Relaxed structures from a DFT study of the reaction P (adatom) + Si (top layer) → P (top layer) + Si (adatom) (incorporation of an adatom) on clean Si(001)-2×1, strained by +1.5% in its plane

They can include metastable forms and reference structures, such as a clean host or a free molecule. Learned potentials proposed many of the starting structures, and made any amorphous part.

A slab (H32PSi112, net moment 1 μB), relaxed in r2SCAN+rVV10 with the first 64 atoms held:
145
Lattice="15.6054 0 0 0 15.6054 0 0 0 22.5" pbc="T T F"
H 1.951 0.807 6
H 5.852 0.807 6
H 9.753 0.807 6
H 13.655 0.807 6
H 1.951 3.094 6
H 5.852 3.094 6
H 9.753 3.094 6
H 13.655 3.094 6
H 1.951 4.708 6
H 5.852 4.708 6
H 9.753 4.708 6
H 13.655 4.708 6
H 1.951 6.996 6
H 5.852 6.996 6
H 9.753 6.996 6
H 13.655 6.996 6
H 1.951 8.61 6
H 5.852 8.61 6
H 9.753 8.61 6
H 13.655 8.61 6
H 1.951 10.897 6
H 5.852 10.897 6
H 9.753 10.897 6
H 13.655 10.897 6
H 1.951 12.511 6
H 5.852 12.511 6
H 9.753 12.511 6
H 13.655 12.511 6
H 1.951 14.798 6
H 5.852 14.798 6
H 9.753 14.798 6
H 13.655 14.798 6
Si 1.951 1.951 6.955
Si 5.852 1.951 6.955
Si 9.753 1.951 6.955
Si 13.655 1.951 6.955
Si 1.951 5.852 6.955
Si 5.852 5.852 6.955
Si 9.753 5.852 6.955
Si 13.655 5.852 6.955
Si 1.951 9.753 6.955
Si 5.852 9.753 6.955
Si 9.753 9.753 6.955
Si 13.655 9.753 6.955
Si 1.951 13.655 6.955
Si 5.852 13.655 6.955
Si 9.753 13.655 6.955
Si 13.655 13.655 6.955
Si 0 1.951 8.3
Si 3.901 1.951 8.3
Si 7.803 1.951 8.3
Si 11.704 1.951 8.3
Si 0 5.852 8.3
Si 3.901 5.852 8.3
Si 7.803 5.852 8.3
Si 11.704 5.852 8.3
Si 0 9.753 8.3
Si 3.901 9.753 8.3
Si 7.803 9.753 8.3
Si 11.704 9.753 8.3
Si 0 13.655 8.3
Si 3.901 13.655 8.3
Si 7.803 13.655 8.3
Si 11.704 13.655 8.3
Si 3.957 0.002 9.635
Si 11.718 3.903 9.65
Si 15.534 3.906 9.649
Si 3.951 7.799 9.626
Si 7.776 7.799 9.633
Si 11.759 7.804 9.629
Si 15.603 7.792 9.627
Si 3.925 11.702 9.645
Si 7.752 11.705 9.643
Si 11.721 11.707 9.637
Si 15.565 11.716 9.618
Si 3.921 3.904 9.651
Si 7.757 3.908 9.657
Si 7.799 15.598 9.659
Si 11.75 15.6 9.656
Si 15.574 15.602 9.656
Si 1.977 0.001 10.878
Si 1.914 3.901 10.881
Si 9.741 3.91 10.918
Si 1.982 7.799 10.88
Si 9.772 7.799 10.864
Si 1.924 11.706 10.877
Si 9.732 11.704 10.892
Si 9.786 15.572 10.94
Si 13.694 7.784 11.041
Si 13.656 11.74 11.034
Si 5.871 0.007 11.079
Si 5.834 3.91 11.103
Si 13.611 3.915 11.111
Si 5.855 7.791 11.061
Si 5.834 11.696 11.091
Si 13.659 15.597 11.117
Si 1.944 1.95 12.188
Si 9.753 1.945 12.214
Si 1.942 5.851 12.191
Si 9.752 5.882 12.203
Si 9.704 9.742 12.151
Si 1.941 9.753 12.182
Si 1.944 13.655 12.185
Si 13.725 9.766 12.334
Si 9.786 13.607 12.262
Si 5.846 1.951 12.49
Si 13.642 1.956 12.504
Si 5.848 5.873 12.495
Si 13.633 5.887 12.512
Si 5.817 9.721 12.464
Si 13.634 13.632 12.522
Si 5.821 13.661 12.468
Si 11.665 9.759 13.462
Si 7.896 9.637 13.643
Si 3.776 1.852 13.716
Si 11.577 1.864 13.743
Si 0.111 2.054 13.72
Si 7.911 2.058 13.721
Si 0.105 5.753 13.719
Si 7.945 5.895 13.688
Si 3.775 5.966 13.722
Si 3.767 9.643 13.712
Si 0.096 9.857 13.695
Si 0.113 13.546 13.712
Si 7.869 13.586 13.699
Si 3.77 13.764 13.716
Si 11.556 6.002 13.781
Si 11.58 13.599 13.824
Si 2.899 3.909 14.442
Si 0.973 7.809 14.439
Si 2.893 11.703 14.429
Si 0.987 15.603 14.444
Si 8.794 0 14.465
Si 10.675 3.928 14.465
Si 8.518 11.604 14.796
P 8.373 7.799 14.941
Si 10.681 7.988 14.862
Si 10.877 11.539 14.892
Si 8.457 3.974 15.026
Si 3.217 0.005 15.132
Si 0.668 3.904 15.133
Si 3.201 7.81 15.136
Si 0.663 11.695 15.119
Si 11.007 15.569 15.065
Si 12 9.664 15.842

A slab (H32PSi112, net moment 1 μB), relaxed in r2SCAN+rVV10 with the first 64 atoms held:
145
Lattice="15.6054 0 0 0 15.6054 0 0 0 22.5" pbc="T T F"
H 1.951 0.807 6
H 5.852 0.807 6
H 9.753 0.807 6
H 13.655 0.807 6
H 1.951 3.094 6
H 5.852 3.094 6
H 9.753 3.094 6
H 13.655 3.094 6
H 1.951 4.708 6
H 5.852 4.708 6
H 9.753 4.708 6
H 13.655 4.708 6
H 1.951 6.996 6
H 5.852 6.996 6
H 9.753 6.996 6
H 13.655 6.996 6
H 1.951 8.61 6
H 5.852 8.61 6
H 9.753 8.61 6
H 13.655 8.61 6
H 1.951 10.897 6
H 5.852 10.897 6
H 9.753 10.897 6
H 13.655 10.897 6
H 1.951 12.511 6
H 5.852 12.511 6
H 9.753 12.511 6
H 13.655 12.511 6
H 1.951 14.798 6
H 5.852 14.798 6
H 9.753 14.798 6
H 13.655 14.798 6
Si 1.951 1.951 6.955
Si 5.852 1.951 6.955
Si 9.753 1.951 6.955
Si 13.655 1.951 6.955
Si 1.951 5.852 6.955
Si 5.852 5.852 6.955
Si 9.753 5.852 6.955
Si 13.655 5.852 6.955
Si 1.951 9.753 6.955
Si 5.852 9.753 6.955
Si 9.753 9.753 6.955
Si 13.655 9.753 6.955
Si 1.951 13.655 6.955
Si 5.852 13.655 6.955
Si 9.753 13.655 6.955
Si 13.655 13.655 6.955
Si 0 1.951 8.3
Si 3.901 1.951 8.3
Si 7.803 1.951 8.3
Si 11.704 1.951 8.3
Si 0 5.852 8.3
Si 3.901 5.852 8.3
Si 7.803 5.852 8.3
Si 11.704 5.852 8.3
Si 0 9.753 8.3
Si 3.901 9.753 8.3
Si 7.803 9.753 8.3
Si 11.704 9.753 8.3
Si 0 13.655 8.3
Si 3.901 13.655 8.3
Si 7.803 13.655 8.3
Si 11.704 13.655 8.3
Si 11.718 0.001 9.648
Si 11.752 3.898 9.638
Si 3.913 7.802 9.634
Si 7.771 7.791 9.613
Si 11.73 7.8 9.627
Si 15.556 7.802 9.641
Si 3.944 11.701 9.642
Si 7.797 11.715 9.624
Si 11.749 11.709 9.634
Si 15.58 11.707 9.643
Si 7.743 15.603 9.65
Si 3.954 3.908 9.652
Si 7.771 3.904 9.652
Si 15.599 3.909 9.658
Si 3.918 15.602 9.653
Si 15.565 15.597 9.659
Si 9.723 0.001 10.898
Si 1.987 3.931 10.927
Si 9.77 3.879 10.887
Si 1.928 7.804 10.898
Si 9.743 7.8 10.864
Si 1.96 11.705 10.899
Si 9.772 11.726 10.886
Si 1.942 15.585 10.93
Si 5.855 7.767 11.017
Si 5.893 11.729 11.041
Si 13.631 0.001 11.088
Si 5.865 3.913 11.113
Si 13.67 3.893 11.078
Si 13.627 7.798 11.07
Si 13.659 11.717 11.073
Si 5.821 15.601 11.103
Si 9.768 5.846 12.148
Si 9.757 9.756 12.144
Si 9.744 1.945 12.209
Si 1.964 1.956 12.205
Si 1.881 9.755 12.188
Si 9.741 13.661 12.207
Si 1.993 5.892 12.251
Si 5.919 9.733 12.32
Si 1.953 13.62 12.254
Si 13.59 9.754 12.44
Si 5.848 1.954 12.501
Si 13.648 1.951 12.487
Si 13.624 5.848 12.46
Si 5.828 5.887 12.509
Si 5.851 13.635 12.501
Si 13.637 13.659 12.485
Si 3.873 9.733 13.458
Si 7.945 5.942 13.641
Si 7.927 9.666 13.629
Si 0.117 1.867 13.708
Si 7.911 1.859 13.728
Si 11.583 2.04 13.718
Si 3.785 2.052 13.734
Si 11.562 5.731 13.694
Si 0.074 5.893 13.689
Si 0.022 9.755 13.662
Si 11.546 9.876 13.685
Si 11.576 13.563 13.717
Si 0.094 13.712 13.715
Si 7.91 13.747 13.725
Si 3.783 5.898 13.819
Si 3.808 13.514 13.793
Si 10.695 0 14.423
Si 1.022 3.899 14.45
Si 8.799 3.905 14.441
Si 10.756 7.804 14.376
Si 8.785 11.697 14.431
Si 2.906 15.59 14.464
Si 0.732 7.842 14.814
Si 0.688 11.699 14.766
P 8.537 7.808 14.898
Si 3.105 7.953 14.904
Si 3.052 11.513 14.91
Si 0.681 15.596 15.044
Si 8.472 0 15.131
Si 3.233 3.937 15.096
Si 11.023 3.896 15.122
Si 11.009 11.706 15.119
Si 4.349 9.759 15.826

A slab (H32PSi112, net moment 1 μB), relaxed in r2SCAN+rVV10 with the first 64 atoms held:
145
Lattice="15.6054 0 0 0 15.6054 0 0 0 22.5" pbc="T T F"
H 1.951 0.807 6
H 5.852 0.807 6
H 9.753 0.807 6
H 13.655 0.807 6
H 1.951 3.094 6
H 5.852 3.094 6
H 9.753 3.094 6
H 13.655 3.094 6
H 1.951 4.708 6
H 5.852 4.708 6
H 9.753 4.708 6
H 13.655 4.708 6
H 1.951 6.996 6
H 5.852 6.996 6
H 9.753 6.996 6
H 13.655 6.996 6
H 1.951 8.61 6
H 5.852 8.61 6
H 9.753 8.61 6
H 13.655 8.61 6
H 1.951 10.897 6
H 5.852 10.897 6
H 9.753 10.897 6
H 13.655 10.897 6
H 1.951 12.511 6
H 5.852 12.511 6
H 9.753 12.511 6
H 13.655 12.511 6
H 1.951 14.798 6
H 5.852 14.798 6
H 9.753 14.798 6
H 13.655 14.798 6
Si 1.951 1.951 6.955
Si 5.852 1.951 6.955
Si 9.753 1.951 6.955
Si 13.655 1.951 6.955
Si 1.951 5.852 6.955
Si 5.852 5.852 6.955
Si 9.753 5.852 6.955
Si 13.655 5.852 6.955
Si 1.951 9.753 6.955
Si 5.852 9.753 6.955
Si 9.753 9.753 6.955
Si 13.655 9.753 6.955
Si 1.951 13.655 6.955
Si 5.852 13.655 6.955
Si 9.753 13.655 6.955
Si 13.655 13.655 6.955
Si 0 1.951 8.3
Si 3.901 1.951 8.3
Si 7.803 1.951 8.3
Si 11.704 1.951 8.3
Si 0 5.852 8.3
Si 3.901 5.852 8.3
Si 7.803 5.852 8.3
Si 11.704 5.852 8.3
Si 0 9.753 8.3
Si 3.901 9.753 8.3
Si 7.803 9.753 8.3
Si 11.704 9.753 8.3
Si 0 13.655 8.3
Si 3.901 13.655 8.3
Si 7.803 13.655 8.3
Si 11.704 13.655 8.3
Si 7.783 0.001 9.644
Si 7.754 3.9 9.638
Si 3.948 7.802 9.638
Si 7.78 7.8 9.629
Si 11.744 7.791 9.607
Si 15.591 7.802 9.638
Si 3.932 11.704 9.647
Si 7.755 11.707 9.634
Si 11.708 11.717 9.624
Si 15.566 11.703 9.642
Si 11.765 15.603 9.648
Si 3.913 3.911 9.662
Si 11.734 3.902 9.652
Si 15.556 3.907 9.652
Si 3.939 15.597 9.66
Si 15.587 15.601 9.654
Si 9.78 0.002 10.885
Si 1.917 3.931 10.928
Si 9.734 3.892 10.887
Si 1.973 7.803 10.898
Si 9.778 7.8 10.855
Si 1.945 11.703 10.901
Si 9.731 11.715 10.886
Si 1.957 15.584 10.933
Si 13.647 7.768 11.025
Si 13.616 11.734 11.036
Si 5.874 0.001 11.09
Si 5.844 3.904 11.088
Si 13.645 3.909 11.11
Si 5.872 7.798 11.063
Si 5.855 11.705 11.082
Si 13.683 15.601 11.106
Si 9.755 9.747 12.15
Si 9.75 1.946 12.2
Si 1.933 1.956 12.207
Si 9.742 5.857 12.154
Si 2.022 9.753 12.191
Si 9.753 13.662 12.196
Si 1.91 5.892 12.253
Si 13.589 9.743 12.317
Si 1.945 13.618 12.256
Si 5.852 1.955 12.486
Si 13.653 1.952 12.506
Si 5.896 5.865 12.473
Si 13.681 5.878 12.507
Si 5.928 9.737 12.453
Si 13.65 13.637 12.508
Si 5.864 13.654 12.484
Si 0.029 9.735 13.459
Si 11.58 1.838 13.73
Si 3.78 1.87 13.707
Si 0.112 2.053 13.738
Si 7.911 2.064 13.722
Si 3.831 5.896 13.69
Si 7.98 5.881 13.68
Si 11.579 5.881 13.667
Si 7.995 9.727 13.672
Si 11.6 9.724 13.655
Si 3.883 9.752 13.664
Si 7.92 13.54 13.72
Si 3.803 13.708 13.717
Si 11.579 13.767 13.725
Si 0.118 5.894 13.818
Si 0.091 13.512 13.796
Si 2.879 3.904 14.45
Si 10.667 3.875 14.437
Si 10.682 11.726 14.425
Si 8.792 0 14.458
Si 0.991 15.589 14.467
Si 3.16 7.841 14.81
Si 10.747 7.808 14.75
Si 3.214 11.695 14.768
P 8.452 7.807 14.903
Si 0.788 7.951 14.905
Si 0.85 11.511 14.913
Si 3.216 15.597 15.039
Si 11.02 -0.001 15.138
Si 0.668 3.937 15.101
Si 8.451 3.97 15.06
Si 8.466 11.632 15.056
Si 15.153 9.759 15.825

A slab (H32PSi112, net moment 1 μB), relaxed in r2SCAN+rVV10 with the first 64 atoms held:
145
Lattice="15.6054 0 0 0 15.6054 0 0 0 22.5" pbc="T T F"
H 1.951 0.807 6
H 5.852 0.807 6
H 9.753 0.807 6
H 13.655 0.807 6
H 1.951 3.094 6
H 5.852 3.094 6
H 9.753 3.094 6
H 13.655 3.094 6
H 1.951 4.708 6
H 5.852 4.708 6
H 9.753 4.708 6
H 13.655 4.708 6
H 1.951 6.996 6
H 5.852 6.996 6
H 9.753 6.996 6
H 13.655 6.996 6
H 1.951 8.61 6
H 5.852 8.61 6
H 9.753 8.61 6
H 13.655 8.61 6
H 1.951 10.897 6
H 5.852 10.897 6
H 9.753 10.897 6
H 13.655 10.897 6
H 1.951 12.511 6
H 5.852 12.511 6
H 9.753 12.511 6
H 13.655 12.511 6
H 1.951 14.798 6
H 5.852 14.798 6
H 9.753 14.798 6
H 13.655 14.798 6
Si 1.951 1.951 6.955
Si 5.852 1.951 6.955
Si 9.753 1.951 6.955
Si 13.655 1.951 6.955
Si 1.951 5.852 6.955
Si 5.852 5.852 6.955
Si 9.753 5.852 6.955
Si 13.655 5.852 6.955
Si 1.951 9.753 6.955
Si 5.852 9.753 6.955
Si 9.753 9.753 6.955
Si 13.655 9.753 6.955
Si 1.951 13.655 6.955
Si 5.852 13.655 6.955
Si 9.753 13.655 6.955
Si 13.655 13.655 6.955
Si 0 1.951 8.3
Si 3.901 1.951 8.3
Si 7.803 1.951 8.3
Si 11.704 1.951 8.3
Si 0 5.852 8.3
Si 3.901 5.852 8.3
Si 7.803 5.852 8.3
Si 11.704 5.852 8.3
Si 0 9.753 8.3
Si 3.901 9.753 8.3
Si 7.803 9.753 8.3
Si 11.704 9.753 8.3
Si 0 13.655 8.3
Si 3.901 13.655 8.3
Si 7.803 13.655 8.3
Si 11.704 13.655 8.3
Si 7.754 0.002 9.639
Si 7.782 3.9 9.643
Si 11.763 3.902 9.649
Si 3.923 7.8 9.637
Si 7.76 7.799 9.628
Si 11.721 7.792 9.615
Si 15.567 7.804 9.64
Si 3.953 11.703 9.644
Si 7.786 11.707 9.636
Si 11.738 11.717 9.621
Si 15.588 11.704 9.639
Si 3.941 3.911 9.661
Si 15.588 3.906 9.652
Si 3.907 15.599 9.659
Si 11.729 15.602 9.656
Si 15.553 15.6 9.651
Si 9.729 0.002 10.896
Si 1.957 3.922 10.931
Si 9.776 3.88 10.888
Si 1.943 7.802 10.901
Si 9.744 7.801 10.866
Si 1.972 11.703 10.896
Si 9.772 11.728 10.885
Si 1.914 15.577 10.927
Si 13.62 7.777 11.036
Si 13.648 11.74 11.035
Si 5.836 0.007 11.078
Si 5.878 3.901 11.092
Si 13.685 3.904 11.104
Si 5.845 7.792 11.056
Si 5.886 11.709 11.075
Si 13.644 15.594 11.108
Si 9.795 9.759 12.143
Si 1.934 1.946 12.206
Si 9.748 1.944 12.208
Si 9.781 5.847 12.151
Si 2.023 9.754 12.188
Si 9.752 13.663 12.205
Si 1.951 5.887 12.254
Si 13.583 9.757 12.328
Si 1.907 13.615 12.251
Si 5.911 9.737 12.435
Si 5.856 1.95 12.49
Si 13.656 1.947 12.497
Si 5.86 5.864 12.477
Si 13.659 5.874 12.497
Si 13.668 13.636 12.516
Si 5.886 13.662 12.466
Si 0.031 9.768 13.455
Si 7.961 5.942 13.645
Si 7.981 9.665 13.635
Si 0.112 1.85 13.735
Si 7.915 1.858 13.727
Si 3.781 2.036 13.707
Si 11.587 2.037 13.717
Si 11.579 5.733 13.693
Si 3.805 5.8 13.723
Si 3.878 9.747 13.666
Si 11.6 9.872 13.676
Si 3.826 13.617 13.685
Si 11.591 13.562 13.714
Si 7.926 13.75 13.727
Si 0.096 5.995 13.795
Si 0.114 13.612 13.812
Si 2.877 0.003 14.448
Si 8.809 3.902 14.441
Si 10.797 7.808 14.387
Si 8.826 11.704 14.43
Si 10.704 15.601 14.426
Si 0.996 3.918 14.464
Si 3.215 7.81 14.782
Si 3.163 11.667 14.804
P 8.574 7.808 14.903
Si 0.851 7.996 14.914
Si 0.789 11.556 14.898
Si 3.221 3.91 15.048
Si 8.48 0.001 15.134
Si 11.032 3.895 15.117
Si 11.05 11.701 15.11
Si 0.667 15.569 15.093
Si 15.152 9.75 15.823

A slab (H32PSi112, net moment 1 μB), relaxed in r2SCAN+rVV10 with the first 64 atoms held:
145
Lattice="15.6054 0 0 0 15.6054 0 0 0 22.5" pbc="T T F"
H 1.951 0.807 6
H 5.852 0.807 6
H 9.753 0.807 6
H 13.655 0.807 6
H 1.951 3.094 6
H 5.852 3.094 6
H 9.753 3.094 6
H 13.655 3.094 6
H 1.951 4.708 6
H 5.852 4.708 6
H 9.753 4.708 6
H 13.655 4.708 6
H 1.951 6.996 6
H 5.852 6.996 6
H 9.753 6.996 6
H 13.655 6.996 6
H 1.951 8.61 6
H 5.852 8.61 6
H 9.753 8.61 6
H 13.655 8.61 6
H 1.951 10.897 6
H 5.852 10.897 6
H 9.753 10.897 6
H 13.655 10.897 6
H 1.951 12.511 6
H 5.852 12.511 6
H 9.753 12.511 6
H 13.655 12.511 6
H 1.951 14.798 6
H 5.852 14.798 6
H 9.753 14.798 6
H 13.655 14.798 6
Si 1.951 1.951 6.955
Si 5.852 1.951 6.955
Si 9.753 1.951 6.955
Si 13.655 1.951 6.955
Si 1.951 5.852 6.955
Si 5.852 5.852 6.955
Si 9.753 5.852 6.955
Si 13.655 5.852 6.955
Si 1.951 9.753 6.955
Si 5.852 9.753 6.955
Si 9.753 9.753 6.955
Si 13.655 9.753 6.955
Si 1.951 13.655 6.955
Si 5.852 13.655 6.955
Si 9.753 13.655 6.955
Si 13.655 13.655 6.955
Si 0 1.951 8.3
Si 3.901 1.951 8.3
Si 7.803 1.951 8.3
Si 11.704 1.951 8.3
Si 0 5.852 8.3
Si 3.901 5.852 8.3
Si 7.803 5.852 8.3
Si 11.704 5.852 8.3
Si 0 9.753 8.3
Si 3.901 9.753 8.3
Si 7.803 9.753 8.3
Si 11.704 9.753 8.3
Si 0 13.655 8.3
Si 3.901 13.655 8.3
Si 7.803 13.655 8.3
Si 11.704 13.655 8.3
Si 3.953 0.003 9.629
Si 7.778 0.002 9.641
Si 11.741 -0.002 9.645
Si 15.598 0.011 9.627
Si 15.54 3.899 9.645
Si 3.951 7.801 9.628
Si 7.79 7.81 9.648
Si 11.759 7.808 9.641
Si 3.923 11.698 9.643
Si 7.754 11.702 9.646
Si 11.723 11.704 9.636
Si 15.566 11.692 9.617
Si 3.928 3.905 9.651
Si 7.768 3.895 9.665
Si 11.717 3.897 9.654
Si 15.578 7.807 9.655
Si 1.979 0.002 10.878
Si 1.92 3.903 10.879
Si 9.749 3.877 10.944
Si 1.979 7.802 10.881
Si 9.787 7.831 10.898
Si 1.924 11.7 10.876
Si 9.739 11.713 10.896
Si 9.756 15.602 10.905
Si 13.689 0.026 11.043
Si 13.657 11.674 11.033
Si 5.858 0.008 11.069
Si 5.84 3.911 11.105
Si 13.619 3.895 11.102
Si 5.86 7.796 11.065
Si 13.66 7.817 11.106
Si 5.831 11.688 11.087
Si 1.943 1.953 12.185
Si 1.951 5.852 12.189
Si 9.757 5.871 12.179
Si 1.948 9.753 12.189
Si 9.78 9.788 12.21
Si 1.931 13.653 12.178
Si 9.678 13.654 12.197
Si 9.75 1.91 12.267
Si 13.723 13.648 12.337
Si 5.789 13.657 12.444
Si 5.832 1.948 12.483
Si 13.645 1.934 12.506
Si 5.863 5.879 12.498
Si 13.656 5.858 12.49
Si 5.84 9.721 12.475
Si 13.637 9.775 12.511
Si 11.668 13.648 13.465
Si 3.77 1.842 13.715
Si 7.883 1.991 13.722
Si 0.112 2.055 13.714
Si 0.117 5.751 13.717
Si 7.968 5.919 13.684
Si 11.578 5.901 13.703
Si 3.786 5.958 13.719
Si 3.78 9.643 13.719
Si 7.933 9.657 13.653
Si 0.112 9.864 13.715
Si 0.091 13.55 13.697
Si 7.822 13.625 13.67
Si 3.754 13.757 13.701
Si 11.601 1.803 13.804
Si 11.566 9.865 13.782
Si 2.904 3.902 14.44
Si 0.987 7.808 14.444
Si 2.89 11.699 14.431
Si 0.975 15.6 14.43
Si 10.698 3.871 14.482
Si 10.775 7.855 14.799
Si 8.481 11.662 14.786
Si 8.478 15.58 14.789
Si 8.472 3.952 14.93
P 8.46 7.812 14.946
Si 10.846 11.869 14.903
Si 10.841 15.411 14.919
Si 0.673 3.902 15.132
Si 3.213 7.801 15.133
Si 0.658 11.714 15.125
Si 3.203 15.598 15.127
Si 12.125 13.636 15.833

A slab (H32PSi112, net moment 1 μB), relaxed in r2SCAN+rVV10 with the first 64 atoms held:
145
Lattice="15.6054 0 0 0 15.6054 0 0 0 22.5" pbc="T T F"
H 1.951 0.807 6
H 5.852 0.807 6
H 9.753 0.807 6
H 13.655 0.807 6
H 1.951 3.094 6
H 5.852 3.094 6
H 9.753 3.094 6
H 13.655 3.094 6
H 1.951 4.708 6
H 5.852 4.708 6
H 9.753 4.708 6
H 13.655 4.708 6
H 1.951 6.996 6
H 5.852 6.996 6
H 9.753 6.996 6
H 13.655 6.996 6
H 1.951 8.61 6
H 5.852 8.61 6
H 9.753 8.61 6
H 13.655 8.61 6
H 1.951 10.897 6
H 5.852 10.897 6
H 9.753 10.897 6
H 13.655 10.897 6
H 1.951 12.511 6
H 5.852 12.511 6
H 9.753 12.511 6
H 13.655 12.511 6
H 1.951 14.798 6
H 5.852 14.798 6
H 9.753 14.798 6
H 13.655 14.798 6
Si 1.951 1.951 6.955
Si 5.852 1.951 6.955
Si 9.753 1.951 6.955
Si 13.655 1.951 6.955
Si 1.951 5.852 6.955
Si 5.852 5.852 6.955
Si 9.753 5.852 6.955
Si 13.655 5.852 6.955
Si 1.951 9.753 6.955
Si 5.852 9.753 6.955
Si 9.753 9.753 6.955
Si 13.655 9.753 6.955
Si 1.951 13.655 6.955
Si 5.852 13.655 6.955
Si 9.753 13.655 6.955
Si 13.655 13.655 6.955
Si 0 1.951 8.3
Si 3.901 1.951 8.3
Si 7.803 1.951 8.3
Si 11.704 1.951 8.3
Si 0 5.852 8.3
Si 3.901 5.852 8.3
Si 7.803 5.852 8.3
Si 11.704 5.852 8.3
Si 0 9.753 8.3
Si 3.901 9.753 8.3
Si 7.803 9.753 8.3
Si 11.704 9.753 8.3
Si 0 13.655 8.3
Si 3.901 13.655 8.3
Si 7.803 13.655 8.3
Si 11.704 13.655 8.3
Si 3.919 0.002 9.639
Si 7.753 0 9.644
Si 15.565 0.011 9.614
Si 3.96 3.905 9.639
Si 3.917 7.802 9.64
Si 11.735 7.807 9.637
Si 15.543 7.805 9.642
Si 3.953 11.699 9.631
Si 7.773 11.702 9.638
Si 11.742 11.705 9.645
Si 15.596 11.692 9.629
Si 11.717 15.604 9.637
Si 7.799 3.895 9.66
Si 11.743 3.897 9.662
Si 15.571 3.9 9.659
Si 7.769 7.81 9.654
Si 1.921 0.003 10.875
Si 1.977 3.903 10.879
Si 9.777 3.874 10.949
Si 1.919 7.801 10.88
Si 9.766 7.825 10.902
Si 1.979 11.701 10.878
Si 9.75 11.71 10.895
Si 9.732 15.598 10.901
Si 13.658 0.029 11.028
Si 13.687 11.674 11.048
Si 5.825 0.003 11.078
Si 5.877 3.913 11.087
Si 13.654 3.895 11.122
Si 5.828 7.802 11.077
Si 13.628 7.811 11.095
Si 5.86 11.69 11.072
Si 1.945 1.952 12.185
Si 1.951 5.852 12.189
Si 9.781 5.865 12.191
Si 1.947 9.752 12.187
Si 9.784 9.785 12.206
Si 1.93 13.656 12.179
Si 9.677 13.65 12.197
Si 9.776 1.902 12.259
Si 13.725 13.663 12.333
Si 5.789 13.644 12.446
Si 13.643 1.92 12.512
Si 5.824 1.959 12.471
Si 5.855 5.87 12.492
Si 13.649 5.869 12.503
Si 5.841 9.739 12.479
Si 13.641 9.759 12.507
Si 11.67 13.659 13.459
Si 7.939 9.668 13.65
Si 0.115 1.839 13.714
Si 7.878 1.921 13.695
Si 3.771 2.057 13.716
Si 3.784 5.755 13.72
Si 11.574 5.853 13.726
Si 0.118 5.958 13.719
Si 7.958 5.985 13.672
Si 0.112 9.645 13.714
Si 3.778 9.858 13.718
Si 3.753 13.55 13.702
Si 7.822 13.618 13.676
Si 0.09 13.757 13.697
Si 11.591 1.848 13.801
Si 11.575 9.856 13.771
Si 2.886 0.001 14.432
Si 0.989 3.898 14.44
Si 2.899 7.806 14.447
Si 0.975 11.706 14.428
Si 8.727 3.938 14.546
Si 10.805 7.843 14.777
Si 8.505 11.663 14.774
Si 8.515 15.554 14.813
Si 10.971 3.876 14.871
Si 10.869 11.865 14.898
Si 10.889 15.428 14.917
P 8.489 7.833 14.958
Si 3.219 3.904 15.13
Si 0.671 7.803 15.137
Si 3.205 11.71 15.127
Si 0.656 15.593 15.124
Si 12.149 13.629 15.824
